Relaxed point defects in Al2Te2Se (Imm2)

Each is one defect in a periodic cell, named by the atoms that it adds and removes. Nearby atoms may have rearranged, and its site needn't be the most stable one. Unless it was free, the lattice is the bulk crystal's, which may come from another functional.

Al in place of one Se atom (Al21Se9Te20, charge +3), loosely relaxed in r2SCAN+rVV10:
50
Lattice="10.3309 -6.1016 2.954 10.3309 6.1016 -2.954 6.1986 6.1016 8.862" pbc="T T T"
Al 11.911 6.118 -0.884
Al 12.395 1.776 -0.082
Al 4.107 1.979 -0.067
Al 8.205 1.822 0.034
Al 16.538 1.834 0.04
Te 8.216 4.191 1.222
Te 12.305 4.156 1.192
Te 16.504 4.201 1.234
Te 12.321 8.066 1.218
Se 3.968 0.001 1.383
Se 8.15 -0.032 1.435
Se 12.397 -0.017 1.385
Se 16.619 -0.047 1.415
Al 10.197 4.217 2.945
Al 6.162 4.305 2.927
Al 14.482 4.298 2.92
Al 14.531 7.969 2.931
Al 10.402 -4.179 2.998
Al 18.54 4.274 2.955
Te 10.296 -1.874 4.219
Te 14.439 -1.851 4.185
Te 6.181 1.95 4.163
Te 18.54 1.916 4.163
Te 14.383 1.965 4.171
Te 14.458 10.32 4.248
Te 10.289 1.916 4.26
Se 10.361 6.069 4.327
Se 14.34 6.134 4.323
Se 18.524 6.123 4.363
Al 12.379 -1.771 5.836
Al 16.465 1.9 5.845
Al 20.527 1.828 5.902
Al 8.202 1.851 5.888
Al 12.377 1.88 5.923
Al 16.563 10.271 5.9
Te 20.651 4.143 7.171
Te 8.258 4.215 7.165
Te 12.421 4.177 7.242
Te 16.494 4.213 7.168
Te 12.376 7.951 7.178
Te 16.48 8.008 7.185
Te 20.688 7.95 7.176
Se 12.381 0.005 7.319
Se 16.476 0.059 7.273
Al 10.319 4.117 8.822
Al 18.561 4.237 8.824
Al 14.498 4.191 8.92
Al 22.702 4.193 8.875
Te 18.582 1.881 10.106
Te 14.514 1.841 10.223

Al in place of one Se atom (Al21Se9Te20, charge -1), loosely relaxed in r2SCAN+rVV10:
50
Lattice="10.3309 -6.1016 2.954 10.3309 6.1016 -2.954 6.1986 6.1016 8.862" pbc="T T T"
Al 16.664 1.907 -0.094
Al 12.368 1.827 -0.043
Al 4.098 1.861 -0.032
Al 8.329 1.882 -0.025
Te 12.368 4.149 1.248
Te 12.316 8.006 1.17
Se 17.071 -0.005 1.286
Te 16.543 4.149 1.283
Te 8.239 4.188 1.31
Se 4.004 -0.022 1.353
Se 8.162 0.047 1.39
Se 12.526 -0.005 1.392
Al 19.775 0.003 1.924
Al 14.444 4.165 2.912
Al 18.647 4.28 2.922
Al 14.394 7.885 2.877
Al 6.163 4.187 2.977
Al 10.325 4.279 2.959
Al 10.238 -4.4 3.114
Te 14.493 10.175 4.134
Te 14.456 -1.945 4.238
Te 10.318 -1.816 4.164
Te 6.174 1.863 4.211
Te 14.459 1.883 4.249
Te 10.293 1.953 4.214
Te 18.552 2.006 4.315
Se 14.399 6.029 4.292
Se 10.328 6.142 4.346
Se 18.552 6.118 4.343
Al 12.328 -1.829 5.855
Al 8.226 1.891 5.913
Al 12.359 1.872 5.89
Al 20.675 1.897 5.898
Al 16.485 1.89 5.974
Al 16.435 10.513 6.055
Te 12.36 4.208 7.134
Te 16.545 7.945 7.138
Te 8.207 4.156 7.235
Te 16.531 4.213 7.21
Te 20.701 4.205 7.209
Te 12.415 8.043 7.209
Te 20.703 8.016 7.218
Se 12.415 0.01 7.289
Se 16.562 -0.027 7.3
Al 10.303 4.208 8.817
Al 22.845 4.18 8.775
Al 14.427 4.298 8.835
Al 18.612 4.201 8.889
Te 14.513 1.988 10.037
Te 18.543 1.927 10.188

Al in place of one Se atom (Al21Se9Te20, charge -3), loosely relaxed in r2SCAN+rVV10:
50
Lattice="10.3309 -6.1016 2.954 10.3309 6.1016 -2.954 6.1986 6.1016 8.862" pbc="T T T"
Al 4.16 1.863 -0.171
Al 8.34 1.908 -0.084
Al 12.446 1.865 -0.14
Al 17.103 1.51 0.155
Te 16.662 4.007 1.226
Te 12.356 7.925 1.227
Se 4.15 0.026 1.288
Se 12.234 0.035 1.29
Se 8.238 0.069 1.326
Te 12.454 4.135 1.268
Te 8.297 4.187 1.332
Se 15.953 -0.001 1.762
Al 18.528 0.012 1.854
Al 14.538 7.834 2.812
Al 14.58 4.127 2.862
Al 18.686 4.26 2.894
Al 6.199 4.213 2.986
Al 10.416 4.248 2.973
Al 9.705 -4.8 3.112
Te 14.511 10.163 3.926
Te 6.329 1.846 4.143
Te 10.334 -2.221 4.154
Te 10.357 1.909 4.221
Se 14.518 5.987 4.245
Te 14.472 -2.012 4.282
Te 14.486 1.903 4.294
Se 18.668 6.117 4.293
Te 18.666 2.005 4.359
Se 10.319 6.102 4.37
Al 12.337 -1.954 5.847
Al 12.395 1.894 5.924
Al 16.553 1.925 5.961
Al 8.306 1.963 5.954
Al 20.782 1.954 6.037
Al 15.929 10.876 6.104
Te 12.364 4.238 7.127
Te 16.662 4.3 7.093
Te 12.521 8.183 7.114
Te 16.552 8.321 7.111
Se 12.344 -0.055 7.216
Se 16.575 0.007 7.297
Te 8.212 4.164 7.327
Te 20.879 4.228 7.337
Te 20.861 8.037 7.331
Al 14.537 4.365 8.715
Al 10.328 4.158 8.86
Al 18.713 4.193 8.854
Al 23.294 4.582 9.03
Te 14.494 2.029 9.806
Te 18.54 1.968 10.194

Al in place of one Se atom (Al21Se9Te20, charge +2, atomic moments summing to 0.4 μB), relaxed in r2SCAN+rVV10:
50
Lattice="10.3309 -6.1016 2.954 10.3309 6.1016 -2.954 6.1986 6.1016 8.862" pbc="T T T"
Al 16.569 1.971 -0.107
Al 8.269 1.775 -0.025
Al 12.42 1.8 0.019
Al 4.095 1.851 0.05
Te 8.351 4.167 1.185
Te 12.407 4.156 1.236
Te 16.552 4.217 1.249
Te 12.417 8.035 1.193
Se 16.796 -0.01 1.307
Se 8.288 -0.052 1.404
Se 12.56 -0.066 1.406
Se 4.079 -0.013 1.451
Al 19.268 0.01 1.715
Al 14.508 7.938 2.847
Al 14.479 4.246 2.916
Al 6.207 4.272 2.901
Al 18.628 4.354 2.904
Al 10.401 4.247 2.954
Al 10.173 -4.106 3.107
Te 18.689 1.951 4.11
Te 14.487 -1.892 4.2
Te 10.361 -1.735 4.214
Te 6.274 1.94 4.17
Te 14.451 1.926 4.193
Te 14.467 10.244 4.186
Te 10.291 1.98 4.306
Se 10.31 6.113 4.328
Se 14.45 6.118 4.29
Se 18.536 6.137 4.385
Al 16.525 1.833 5.826
Al 12.432 -1.799 5.9
Al 12.406 1.888 5.921
Al 20.749 1.852 5.878
Al 8.217 1.943 5.985
Al 16.379 10.229 6.068
Te 16.566 4.156 7.133
Te 20.614 4.142 7.217
Te 12.367 4.207 7.183
Te 16.539 7.876 7.2
Te 12.363 7.975 7.214
Te 20.667 7.974 7.179
Se 12.428 0.031 7.328
Se 16.653 0.012 7.254
Te 8.157 4.238 7.355
Al 22.742 4.095 8.776
Al 14.469 4.24 8.798
Al 18.543 4.14 8.917
Al 10.322 4.231 8.904
Te 14.488 1.91 10.073
Te 18.478 1.852 10.295

Al in place of one Se atom (Al21Se9Te20, charge -2, atomic moments summing to 0.3 μB), loosely relaxed in r2SCAN+rVV10:
50
Lattice="10.3309 -6.1016 2.954 10.3309 6.1016 -2.954 6.1986 6.1016 8.862" pbc="T T T"
Al 8.361 1.846 -0.059
Al 4.135 1.854 -0.132
Al 12.467 1.88 -0.13
Al 17.074 1.743 0.177
Te 12.379 7.946 1.219
Se 4.165 0.02 1.316
Se 8.26 -0.002 1.346
Se 12.231 0.038 1.282
Te 16.655 4.141 1.27
Te 8.294 4.159 1.309
Te 12.451 4.159 1.268
Se 15.948 0.003 1.484
Al 18.481 -0.016 1.75
Al 14.51 7.908 2.845
Al 14.546 4.196 2.895
Al 18.705 4.29 2.935
Al 6.204 4.225 2.973
Al 10.408 4.233 2.963
Al 9.806 -4.761 3.163
Te 14.505 10.267 3.963
Te 10.329 -2.197 4.156
Te 14.497 -1.978 4.24
Te 6.3 1.886 4.196
Te 10.334 1.897 4.221
Te 14.495 1.92 4.248
Te 18.657 1.991 4.315
Se 14.512 6.062 4.277
Se 18.682 6.134 4.346
Se 10.319 6.086 4.357
Al 12.367 -1.943 5.823
Al 12.398 1.87 5.889
Al 16.549 1.921 5.934
Al 20.763 1.916 5.998
Al 8.308 1.967 5.983
Al 16.034 10.852 6.122
Te 12.383 4.199 7.132
Te 16.63 4.267 7.126
Te 16.561 8.307 7.12
Se 12.351 -0.059 7.201
Te 12.509 8.056 7.154
Se 16.582 0.016 7.281
Te 8.206 4.192 7.322
Te 20.865 4.16 7.335
Te 20.873 8.077 7.325
Al 14.517 4.281 8.747
Al 10.321 4.18 8.854
Al 18.698 4.182 8.866
Al 23.238 4.35 9.024
Te 14.495 1.918 9.854
Te 18.53 1.955 10.215

Al in place of one Se atom (Al21Se9Te20, charge -4, atomic moments summing to 0.4 μB), loosely relaxed in r2SCAN+rVV10:
50
Lattice="10.3309 -6.1016 2.954 10.3309 6.1016 -2.954 6.1986 6.1016 8.862" pbc="T T T"
Al 4.152 1.861 -0.173
Al 12.435 1.839 -0.142
Al 8.345 1.893 -0.088
Al 17.132 1.526 0.19
Te 12.335 7.915 1.192
Se 4.114 0.017 1.281
Se 12.26 0.001 1.286
Se 8.223 0.055 1.324
Te 16.633 4.028 1.253
Te 12.44 4.115 1.266
Te 8.293 4.178 1.333
Se 15.958 0.018 1.793
Al 18.557 0.019 1.826
Al 14.533 7.811 2.79
Al 14.559 4.128 2.872
Al 18.673 4.295 2.901
Al 6.202 4.191 2.997
Al 10.409 4.251 2.979
Al 9.788 -4.756 3.178
Te 14.511 10.112 3.895
Te 6.344 1.813 4.125
Te 10.32 -2.077 4.178
Te 10.391 1.892 4.185
Te 14.46 -2.021 4.302
Te 14.49 1.902 4.305
Te 18.671 2.014 4.337
Se 14.456 5.986 4.253
Se 18.626 6.137 4.314
Se 10.279 6.12 4.359
Al 12.32 -1.924 5.873
Al 8.339 1.949 5.924
Al 12.4 1.905 5.936
Al 16.571 1.909 5.959
Al 20.78 1.968 6.021
Al 15.961 10.886 6.065
Te 12.357 4.252 7.131
Te 16.673 4.284 7.082
Te 12.506 8.197 7.135
Te 16.55 8.254 7.116
Se 12.359 -0.03 7.252
Se 16.543 -0.008 7.3
Te 8.205 4.131 7.302
Te 20.908 4.235 7.327
Te 20.865 8.05 7.346
Al 14.546 4.345 8.713
Al 10.309 4.15 8.848
Al 18.741 4.175 8.827
Al 23.294 4.61 9.016
Te 14.527 2.029 9.834
Te 18.545 1.968 10.179

Al in place of one Te atom (Al21Se10Te19, charge +1), relaxed in r2SCAN+rVV10:
50
Lattice="10.3309 -6.1016 2.954 10.3309 6.1016 -2.954 6.1986 6.1016 8.862" pbc="T T T"
Al 8.282 1.945 -0.027
Al 12.401 1.972 -0.007
Al 4.051 1.84 0.052
Al 16.613 1.885 0.09
Se 8.256 -0.102 1.309
Se 12.401 -0.076 1.335
Se 20.732 0.534 1.255
Se 4.23 -0.08 1.382
Se 16.473 -0.026 1.436
Te 8.155 4.134 1.37
Te 12.489 4.172 1.38
Te 12.366 7.952 1.417
Te 16.924 4.112 1.459
Al 10.328 -0.872 2.519
Al 10.346 -3.676 2.709
Al 10.315 4.09 2.944
Al 5.946 4.205 2.987
Al 14.695 4.236 3.001
Al 14.455 7.969 3.045
Al 19.262 4.179 3.13
Te 10.293 1.661 4.238
Te 14.522 1.876 4.205
Te 18.694 1.832 4.323
Te 6.137 1.884 4.272
Te 14.481 10.318 4.304
Te 14.056 -2.045 4.394
Se 18.555 6.043 4.432
Se 14.463 6.078 4.411
Se 10.25 5.849 4.473
Al 12.463 1.736 5.898
Al 16.572 1.825 5.887
Al 20.68 1.639 6.046
Al 8.169 1.777 5.989
Al 16.541 10.695 5.955
Al 11.725 -1.941 6.078
Te 12.328 4.121 7.076
Te 20.748 4.089 7.141
Te 16.535 4.192 7.134
Te 8.261 4.151 7.216
Te 16.549 8.268 7.199
Se 12.459 -0.065 7.336
Se 16.469 -0.02 7.305
Te 12.367 7.995 7.256
Te 20.715 7.967 7.281
Al 14.397 4.081 8.694
Al 18.665 4.114 8.716
Al 10.334 4.151 8.862
Al 22.745 4.217 8.907
Te 18.633 1.865 10.024
Te 14.423 1.875 10.067

Al in place of one Te atom (Al21Se10Te19, charge +3), loosely relaxed in r2SCAN+rVV10:
50
Lattice="10.3309 -6.1016 2.954 10.3309 6.1016 -2.954 6.1986 6.1016 8.862" pbc="T T T"
Al 8.317 1.923 -0.069
Al 4.078 1.738 0.049
Al 16.583 1.741 0.04
Al 12.346 1.944 -0.027
Te 8.33 4.222 1.222
Se 20.675 0.503 1.336
Te 16.528 4.082 1.268
Te 12.344 4.251 1.267
Se 4.184 -0.111 1.449
Se 8.249 -0.077 1.351
Se 12.346 -0.074 1.357
Te 12.616 8.172 1.421
Se 16.519 -0.099 1.456
Al 10.294 -0.86 2.61
Al 10.312 -3.704 2.798
Al 6.285 3.973 2.811
Al 14.413 3.979 2.819
Al 10.32 4.176 2.952
Al 14.644 7.795 3.067
Al 17.346 4.603 3.761
Te 6.283 1.737 4.244
Te 14.402 1.717 4.2
Te 10.301 1.791 4.238
Te 14.471 -2.039 4.262
Te 18.427 2.096 4.308
Se 15.017 5.728 4.333
Se 10.205 6.085 4.306
Se 18.96 6.119 4.372
Te 14.523 10.132 4.359
Al 16.406 1.659 5.942
Al 12.411 1.821 5.926
Al 20.666 1.904 5.886
Al 8.235 1.881 6.004
Al 16.579 10.699 5.991
Al 13.706 -1.516 6.79
Te 12.31 4.208 7.067
Te 16.555 8.196 7.125
Te 20.73 4.211 7.164
Te 8.267 4.255 7.188
Te 12.379 7.935 7.24
Se 16.055 -0.364 7.27
Te 16.477 3.989 7.251
Te 20.666 7.976 7.27
Se 12.099 0.027 7.358
Al 14.309 4.088 8.763
Al 18.674 4.1 8.766
Al 10.317 4.172 8.869
Al 22.721 4.153 8.916
Te 14.429 1.84 10.077
Te 18.604 1.879 10.099

Al in place of one Te atom (Al21Se10Te19, charge +5), loosely relaxed in r2SCAN+rVV10:
50
Lattice="10.3309 -6.1016 2.954 10.3309 6.1016 -2.954 6.1986 6.1016 8.862" pbc="T T T"
Se 10.361 6.02 -1.531
Al 8.259 2.01 -0.088
Al 12.429 1.995 -0.085
Al 4.141 1.739 0.131
Al 16.529 1.734 0.116
Te 8.301 4.308 1.201
Te 12.368 4.291 1.199
Te 16.511 4.089 1.259
Te 12.545 8.222 1.348
Se 8.172 0.022 1.445
Se 12.476 0.001 1.424
Se 4.226 -0.126 1.493
Se 16.491 -0.109 1.509
Al 10.333 0.493 2.27
Al 10.325 -4.782 2.582
Al 6.275 3.995 2.828
Al 14.397 3.987 2.808
Al 10.334 4.412 2.864
Al 14.551 7.754 3.002
Al 17.314 4.614 3.749
Te 14.497 -2.003 4.227
Te 6.243 1.736 4.218
Te 14.413 1.729 4.212
Te 10.332 2.124 4.314
Te 18.413 2.125 4.317
Se 14.973 5.732 4.321
Se 18.956 6.111 4.343
Se 10.343 6.217 4.303
Te 14.486 10.029 4.372
Al 20.653 2.023 5.872
Al 16.419 1.627 5.955
Al 8.134 1.854 6.009
Al 12.53 1.87 6.016
Al 16.585 10.214 5.957
Al 13.659 -1.501 6.721
Te 8.281 4.19 7.194
Te 12.408 4.24 7.181
Te 20.672 4.269 7.249
Te 12.362 7.922 7.232
Te 16.549 7.851 7.18
Te 20.707 7.951 7.219
Se 16.005 -0.363 7.299
Se 12.015 0.009 7.277
Te 16.489 3.984 7.271
Al 18.6 4.085 8.826
Al 14.428 4.098 8.863
Al 10.347 4.172 8.893
Al 22.703 4.157 8.946
Te 14.367 1.795 10.114
Te 18.678 1.841 10.143

Al in place of one Te atom (Al21Se10Te19, charge -3), loosely relaxed in r2SCAN+rVV10:
50
Lattice="10.3309 -6.1016 2.954 10.3309 6.1016 -2.954 6.1986 6.1016 8.862" pbc="T T T"
Se 10.321 6.142 -1.551
Al 4.123 1.889 0.007
Al 8.278 1.857 -0.007
Al 12.403 1.852 -0.003
Al 16.542 1.885 -0.004
Te 16.579 4.103 1.347
Te 8.27 4.154 1.308
Te 12.398 4.151 1.311
Te 12.375 8.11 1.269
Se 4.196 -0.019 1.375
Se 8.292 -0.03 1.38
Se 12.345 -0.025 1.397
Se 16.458 -0.018 1.367
Al 19.166 4.334 2.678
Al 6.151 4.172 2.937
Al 14.523 4.173 2.932
Al 14.4 7.918 2.932
Al 10.331 4.252 2.992
Al 10.326 -3.825 3.37
Al 10.333 -1.313 3.663
Te 18.624 2.002 4.211
Te 14.42 -2 4.317
Te 6.206 1.888 4.279
Te 10.337 1.944 4.277
Te 14.469 1.893 4.277
Se 14.43 6.046 4.331
Se 18.495 6.018 4.315
Te 14.476 10.234 4.251
Se 10.325 6.125 4.36
Al 11.823 -1.767 5.638
Al 20.661 1.844 5.849
Al 16.608 1.817 5.884
Al 16.529 10.4 5.94
Al 8.259 1.806 5.975
Al 12.415 1.804 5.971
Te 16.54 4.108 7.249
Te 8.267 4.168 7.202
Te 12.414 4.154 7.21
Te 20.644 4.153 7.208
Te 12.407 8.015 7.187
Te 16.538 8.031 7.183
Te 20.66 7.994 7.174
Se 12.472 -0.079 7.276
Se 16.559 -0.054 7.282
Al 22.721 4.222 8.848
Al 14.462 4.126 8.922
Al 18.617 4.138 8.928
Al 10.336 4.214 8.867
Te 14.502 1.867 10.222
Te 18.561 1.88 10.234

Al in place of one Te atom (Al21Se10Te19, charge +2, atomic moments summing to 0.4 μB), loosely relaxed in r2SCAN+rVV10:
50
Lattice="10.3309 -6.1016 2.954 10.3309 6.1016 -2.954 6.1986 6.1016 8.862" pbc="T T T"
Al 8.319 1.924 -0.054
Al 4.099 1.768 0.048
Al 12.352 1.956 -0.02
Al 16.568 1.79 0.053
Te 8.318 4.214 1.235
Se 8.262 -0.089 1.343
Se 12.351 -0.076 1.348
Se 20.687 0.486 1.312
Te 16.552 4.11 1.293
Te 12.34 4.254 1.276
Se 4.18 -0.107 1.426
Se 16.528 -0.08 1.438
Te 12.516 8.164 1.397
Al 10.311 -0.865 2.616
Al 10.325 -3.704 2.794
Al 6.244 4.022 2.82
Al 14.431 4.031 2.832
Al 10.312 4.159 2.968
Al 14.549 7.834 3.013
Al 17.258 4.546 3.904
Te 6.248 1.779 4.239
Te 10.302 1.771 4.245
Te 14.424 1.752 4.191
Te 14.43 -2.022 4.268
Te 18.53 2.058 4.302
Se 14.903 5.831 4.321
Se 18.951 6.07 4.337
Te 14.511 10.168 4.328
Se 10.205 6.01 4.395
Al 16.485 1.688 5.882
Al 12.438 1.8 5.924
Al 20.67 1.786 5.914
Al 8.205 1.84 5.999
Al 16.57 10.683 5.97
Al 13.766 -1.548 6.895
Te 12.322 4.19 7.069
Te 16.552 8.196 7.132
Te 16.502 4.023 7.204
Te 20.735 4.146 7.156
Te 8.262 4.217 7.193
Te 12.396 7.939 7.233
Se 16.148 -0.267 7.254
Se 12.088 -0.005 7.321
Te 20.663 7.961 7.263
Al 14.341 4.089 8.741
Al 18.678 4.101 8.752
Al 10.321 4.159 8.862
Al 22.726 4.165 8.906
Te 14.427 1.86 10.088
Te 18.617 1.879 10.094

Al in place of one Te atom (Al21Se10Te19, charge +4, atomic moments summing to 0.4 μB), loosely relaxed in r2SCAN+rVV10:
50
Lattice="10.3309 -6.1016 2.954 10.3309 6.1016 -2.954 6.1986 6.1016 8.862" pbc="T T T"
Se 10.327 6.036 -1.525
Al 12.381 1.937 -0.044
Al 8.308 1.953 -0.04
Al 4.149 1.738 0.121
Al 16.527 1.729 0.099
Te 8.318 4.279 1.23
Te 12.348 4.259 1.227
Te 16.514 4.084 1.258
Se 8.141 -0.032 1.43
Se 12.484 -0.047 1.416
Te 12.557 8.215 1.356
Se 4.178 -0.116 1.499
Se 16.528 -0.112 1.497
Al 10.317 0.912 1.918
Al 10.323 -4.755 2.591
Al 6.283 3.983 2.826
Al 14.397 3.966 2.799
Al 10.334 4.352 2.939
Al 14.566 7.745 3.007
Al 17.318 4.611 3.748
Te 14.501 -2.01 4.236
Te 6.26 1.736 4.237
Te 14.407 1.723 4.224
Te 18.421 2.12 4.313
Se 14.975 5.714 4.313
Se 10.325 6.223 4.308
Te 10.334 2.074 4.352
Se 18.943 6.113 4.368
Te 14.483 10.021 4.37
Al 20.658 2.016 5.876
Al 16.421 1.625 5.952
Al 8.179 1.864 6.012
Al 12.493 1.864 6.01
Al 16.583 10.23 5.963
Al 13.673 -1.505 6.733
Te 16.548 7.852 7.133
Te 8.28 4.2 7.209
Te 12.399 4.226 7.181
Te 20.673 4.267 7.238
Te 20.684 7.973 7.244
Se 16.026 -0.369 7.297
Se 12.038 0.005 7.307
Te 16.487 3.964 7.279
Te 12.384 7.934 7.255
Al 18.606 4.1 8.835
Al 14.415 4.104 8.867
Al 22.694 4.146 8.946
Al 10.347 4.178 8.904
Te 14.371 1.784 10.104
Te 18.675 1.843 10.148

Al in place of one Te atom (Al21Se10Te19, charge -2, atomic moments summing to 0.3 μB), relaxed in r2SCAN+rVV10:
50
Lattice="10.3309 -6.1016 2.954 10.3309 6.1016 -2.954 6.1986 6.1016 8.862" pbc="T T T"
Se 10.338 6.14 -1.627
Al 12.395 1.839 0.005
Al 4.113 1.892 -0.007
Al 8.271 1.855 0.012
Al 16.552 1.891 -0.015
Te 12.406 8.101 1.239
Te 12.371 4.147 1.298
Te 8.297 4.158 1.307
Te 16.489 4.152 1.311
Se 4.15 0.007 1.379
Se 8.272 -0.03 1.389
Se 12.377 -0.043 1.387
Se 16.504 0 1.361
Al 18.765 4.394 2.849
Al 6.208 4.193 2.946
Al 14.456 4.188 2.943
Al 14.417 7.923 2.928
Al 10.34 -4.015 3.035
Al 10.336 4.178 3.005
Al 10.334 -1.791 4.191
Te 18.592 2.001 4.198
Te 14.479 10.23 4.241
Te 14.505 -1.946 4.269
Te 10.338 1.82 4.275
Te 6.213 1.901 4.261
Te 14.459 1.902 4.269
Se 10.331 6.107 4.314
Se 14.408 6.06 4.333
Se 18.385 6.132 4.423
Al 12.228 -1.7 5.804
Al 20.668 1.849 5.824
Al 16.583 1.829 5.891
Al 16.538 10.355 5.915
Al 8.26 1.835 5.962
Al 12.412 1.851 5.968
Te 16.527 4.134 7.214
Te 8.274 4.182 7.183
Te 12.386 4.208 7.182
Te 20.674 4.16 7.166
Te 12.408 8.036 7.198
Te 16.526 8.017 7.202
Te 20.657 8.02 7.187
Se 16.561 -0.039 7.291
Se 12.576 0.04 7.379
Al 22.73 4.235 8.841
Al 10.327 4.238 8.864
Al 14.449 4.182 8.877
Al 18.623 4.179 8.861
Te 14.461 1.879 10.125
Te 18.616 1.879 10.111
